Relaxed structures: NbCuAg

In NbCuAg, every Cu atom was replaced by Co, Ni, Ru or Au. Each began in the structure of NbCuAg, and the atoms and the lattice relaxed within its symmetry.

NbCuAg (P63/mmc), relaxed in rVV10 (VASP):
{"group": "P6_3/mmc", "cell": {"a": 4.547, "c": 5.364}, "sites": [["Ag", "2c", "1/3", "2/3", 0.25], ["Cu", "2d", "1/3", "2/3", 0.75], ["Nb", "2a", 0, 0, 0]]}

NbCoAg (P63/mmc), spin-polarized, unstable to distortion according to a learned potential, relaxed in PBEsol (our DFT code):
{"group": "P6_3/mmc", "cell": {"a": 4.368, "c": 5.321}, "sites": [["Ag", "2c", "1/3", "2/3", 0.25], ["Co", "2d", "1/3", "2/3", 0.75], ["Nb", "2a", 0, 0, 0]]}

NbCoAg (P63/mmc), spin-polarized, unstable to distortion according to a learned potential, relaxed in rVV10 (VASP):
{"group": "P6_3/mmc", "cell": {"a": 4.459, "c": 5.443}, "sites": [["Ag", "2c", "1/3", "2/3", 0.25], ["Co", "2d", "1/3", "2/3", 0.75], ["Nb", "2a", 0, 0, 0]]}

NbCoAg (P63/mmc), spin-polarized, unstable to distortion according to a learned potential, relaxed in HSE06 (our DFT code) (doubtful):
{"group": "P6_3/mmc", "cell": {"a": 4.533, "c": 5.317}, "sites": [["Ag", "2c", "1/3", "2/3", 0.25], ["Co", "2d", "1/3", "2/3", 0.75], ["Nb", "2a", 0, 0, 0]]}

NbNiAg (P63/mmc), unstable to distortion according to a learned potential, relaxed in PBEsol (our DFT code):
{"group": "P6_3/mmc", "cell": {"a": 4.364, "c": 5.297}, "sites": [["Ag", "2c", "1/3", "2/3", 0.25], ["Nb", "2a", 0, 0, 0], ["Ni", "2d", "1/3", "2/3", 0.75]]}

NbNiAg (P63/mmc), unstable to distortion according to a learned potential, relaxed in rVV10 (VASP):
{"group": "P6_3/mmc", "cell": {"a": 4.457, "c": 5.416}, "sites": [["Ag", "2c", "1/3", "2/3", 0.25], ["Nb", "2a", 0, 0, 0], ["Ni", "2d", "1/3", "2/3", 0.75]]}

NbNiAg (P63/mmc), unstable to distortion according to a learned potential, relaxed in r2SCAN-L (VASP):
{"group": "P6_3/mmc", "cell": {"a": 4.421, "c": 5.349}, "sites": [["Ag", "2c", "1/3", "2/3", 0.25], ["Nb", "2a", 0, 0, 0], ["Ni", "2d", "1/3", "2/3", 0.75]]}

NbNiAg (P63/mmc), unstable to distortion according to a learned potential, relaxed in HSE06 (our DFT code):
{"group": "P6_3/mmc", "cell": {"a": 4.417, "c": 5.272}, "sites": [["Ag", "2c", "1/3", "2/3", 0.25], ["Nb", "2a", 0, 0, 0], ["Ni", "2d", "1/3", "2/3", 0.75]]}

NbAgRu (P63/mmc), unstable to distortion according to a learned potential, relaxed in PBEsol (our DFT code):
{"group": "P6_3/mmc", "cell": {"a": 4.491, "c": 5.441}, "sites": [["Ag", "2c", "1/3", "2/3", 0.25], ["Nb", "2a", 0, 0, 0], ["Ru", "2d", "1/3", "2/3", 0.75]]}

NbAgRu (P63/mmc), unstable to distortion according to a learned potential, relaxed in rVV10 (VASP):
{"group": "P6_3/mmc", "cell": {"a": 4.589, "c": 5.555}, "sites": [["Ag", "2c", "1/3", "2/3", 0.25], ["Nb", "2a", 0, 0, 0], ["Ru", "2d", "1/3", "2/3", 0.75]]}

NbAgRu (P63/mmc), unstable to distortion according to a learned potential, relaxed in r2SCAN-L (VASP):
{"group": "P6_3/mmc", "cell": {"a": 4.55, "c": 5.502}, "sites": [["Ag", "2c", "1/3", "2/3", 0.25], ["Nb", "2a", 0, 0, 0], ["Ru", "2d", "1/3", "2/3", 0.75]]}

NbAgRu (P63/mmc), unstable to distortion according to a learned potential, relaxed in HSE06 (our DFT code):
{"group": "P6_3/mmc", "cell": {"a": 4.519, "c": 5.438}, "sites": [["Ag", "2c", "1/3", "2/3", 0.25], ["Nb", "2a", 0, 0, 0], ["Ru", "2d", "1/3", "2/3", 0.75]]}

NbAgAu (P63/mmc), relaxed in PBEsol (our DFT code):
{"group": "P6_3/mmc", "cell": {"a": 4.622, "c": 5.422}, "sites": [["Ag", "2c", "1/3", "2/3", 0.25], ["Au", "2d", "1/3", "2/3", 0.75], ["Nb", "2a", 0, 0, 0]]}

NbAgAu (P63/mmc), relaxed in rVV10 (VASP):
{"group": "P6_3/mmc", "cell": {"a": 4.738, "c": 5.546}, "sites": [["Ag", "2c", "1/3", "2/3", 0.25], ["Au", "2d", "1/3", "2/3", 0.75], ["Nb", "2a", 0, 0, 0]]}

NbAgAu (P63/mmc), relaxed in r2SCAN-L (VASP):
{"group": "P6_3/mmc", "cell": {"a": 4.697, "c": 5.477}, "sites": [["Ag", "2c", "1/3", "2/3", 0.25], ["Au", "2d", "1/3", "2/3", 0.75], ["Nb", "2a", 0, 0, 0]]}

NbAgAu (P63/mmc), relaxed in HSE06 (our DFT code):
{"group": "P6_3/mmc", "cell": {"a": 4.67, "c": 5.425}, "sites": [["Ag", "2c", "1/3", "2/3", 0.25], ["Au", "2d", "1/3", "2/3", 0.75], ["Nb", "2a", 0, 0, 0]]}

NbAgRu (P63/mmc), held on the lattice of NbCuAg, relaxed in r2SCAN (our DFT code):
{"group": "P6_3/mmc", "cell": {"a": 4.488, "c": 5.267}, "sites": [["Ag", "2c", "1/3", "2/3", 0.25], ["Nb", "2a", 0, 0, 0], ["Ru", "2d", "1/3", "2/3", 0.75]]}

NbAgRu (P63/mmc), held on the lattice of NbCuAg, relaxed in PBEsol (our DFT code):
{"group": "P6_3/mmc", "cell": {"a": 4.446, "c": 5.247}, "sites": [["Ag", "2c", "1/3", "2/3", 0.25], ["Nb", "2a", 0, 0, 0], ["Ru", "2d", "1/3", "2/3", 0.75]]}

NbAgRu (P63/mmc), held on the lattice of NbCuAg, relaxed in rVV10 (VASP):
{"group": "P6_3/mmc", "cell": {"a": 4.547, "c": 5.364}, "sites": [["Ag", "2c", "1/3", "2/3", 0.25], ["Nb", "2a", 0, 0, 0], ["Ru", "2d", "1/3", "2/3", 0.75]]}

NbAgRu (P63/mmc), held on the lattice of NbCuAg, relaxed in r2SCAN-L (VASP):
{"group": "P6_3/mmc", "cell": {"a": 4.51, "c": 5.297}, "sites": [["Ag", "2c", "1/3", "2/3", 0.25], ["Nb", "2a", 0, 0, 0], ["Ru", "2d", "1/3", "2/3", 0.75]]}

NbAgRu (P63/mmc), held on the lattice of NbCuAg, relaxed in HSE06 (our DFT code):
{"group": "P6_3/mmc", "cell": {"a": 4.512, "c": 5.226}, "sites": [["Ag", "2c", "1/3", "2/3", 0.25], ["Nb", "2a", 0, 0, 0], ["Ru", "2d", "1/3", "2/3", 0.75]]}
